Relaxed structures: Ca3W2N6

Biaxial strain was applied to Ca3W2N6 in the (001) plane. Positive strain is tensile. Indices refer to the conventional cell of the ordered crystal (I4/mmm). The atoms and the rest of the lattice relaxed, so that the only stress is the imposed one.

Ca3W2N6 (I4/mmm), relaxed in r2SCAN (VASP):
{"group": "I4/mmm", "cell": {"a": 3.893, "c": 19.732}, "sites": [["Ca", "2a", 0, 0, 0], ["Ca", "4e", 0, 0, 0.1824], ["N", "4e", 0, 0, 0.3042], ["N", "8g", 0, 0.5, 0.0835], ["W", "4e", 0, 0, 0.3961]]}

Ca3W2N6 (I4/mmm), relaxed in PBEsol (VASP):
{"group": "I4/mmm", "cell": {"a": 3.879, "c": 19.556}, "sites": [["Ca", "2a", 0, 0, 0], ["Ca", "4e", 0, 0, 0.1823], ["N", "4e", 0, 0, 0.3036], ["N", "8g", 0, 0.5, 0.083], ["W", "4e", 0, 0, 0.3966]]}

Ca3W2N6 (I4/mmm), -1% biaxial strain in the (001) plane, relaxed in r2SCAN (VASP):
{"group": "I4/mmm", "cell": {"a": 3.854, "c": 19.886}, "sites": [["Ca", "2a", 0, 0, 0], ["Ca", "4e", 0, 0, 0.1835], ["N", "4e", 0, 0, 0.3045], ["N", "8g", 0, 0.5, 0.0827], ["W", "4e", 0, 0, 0.3961]]}

Ca3W2N6 (I4/mmm), -1% biaxial strain in the (001) plane, relaxed in PBEsol (VASP):
{"group": "I4/mmm", "cell": {"a": 3.84, "c": 19.719}, "sites": [["Ca", "2a", 0, 0, 0], ["Ca", "4e", 0, 0, 0.1835], ["N", "4e", 0, 0, 0.304], ["N", "8g", 0, 0.5, 0.0823], ["W", "4e", 0, 0, 0.3965]]}

Ca3W2N6 (I4/mmm), +1% biaxial strain in the (001) plane, relaxed in r2SCAN (VASP):
{"group": "I4/mmm", "cell": {"a": 3.932, "c": 19.592}, "sites": [["Ca", "2a", 0, 0, 0], ["Ca", "4e", 0, 0, 0.1813], ["N", "4e", 0, 0, 0.3038], ["N", "8g", 0, 0.5, 0.0842], ["W", "4e", 0, 0, 0.396]]}

Ca3W2N6 (I4/mmm), +1% biaxial strain in the (001) plane, relaxed in PBEsol (VASP):
{"group": "I4/mmm", "cell": {"a": 3.917, "c": 19.41}, "sites": [["Ca", "2a", 0, 0, 0], ["Ca", "4e", 0, 0, 0.1811], ["N", "4e", 0, 0, 0.3033], ["N", "8g", 0, 0.5, 0.0838], ["W", "4e", 0, 0, 0.3966]]}

Ca3W2N6 (I4/mmm), +2% biaxial strain in the (001) plane, relaxed in r2SCAN (VASP):
{"group": "I4/mmm", "cell": {"a": 3.971, "c": 19.467}, "sites": [["Ca", "2a", 0, 0, 0], ["Ca", "4e", 0, 0, 0.1802], ["N", "4e", 0, 0, 0.3035], ["N", "8g", 0, 0.5, 0.0849], ["W", "4e", 0, 0, 0.3959]]}

Ca3W2N6 (I4/mmm), +2% biaxial strain in the (001) plane, relaxed in PBEsol (VASP):
{"group": "I4/mmm", "cell": {"a": 3.956, "c": 19.279}, "sites": [["Ca", "2a", 0, 0, 0], ["Ca", "4e", 0, 0, 0.1801], ["N", "4e", 0, 0, 0.303], ["N", "8g", 0, 0.5, 0.0845], ["W", "4e", 0, 0, 0.3966]]}

Ca3W2N6 (I4/mmm), +2% biaxial strain in the (001) plane, other dimensions held, relaxed in r2SCAN (VASP):
{"group": "I4/mmm", "cell": {"a": 3.971, "c": 19.732}, "sites": [["Ca", "2a", 0, 0, 0], ["Ca", "4e", 0, 0, 0.1806], ["N", "4e", 0, 0, 0.304], ["N", "8g", 0, 0.5, 0.0852], ["W", "4e", 0, 0, 0.3955]]}

Ca3W2N6 (I4/mmm), +2% biaxial strain in the (001) plane, other dimensions held, relaxed in PBEsol (VASP):
{"group": "I4/mmm", "cell": {"a": 3.956, "c": 19.556}, "sites": [["Ca", "2a", 0, 0, 0], ["Ca", "4e", 0, 0, 0.1806], ["N", "4e", 0, 0, 0.3035], ["N", "8g", 0, 0.5, 0.0848], ["W", "4e", 0, 0, 0.396]]}
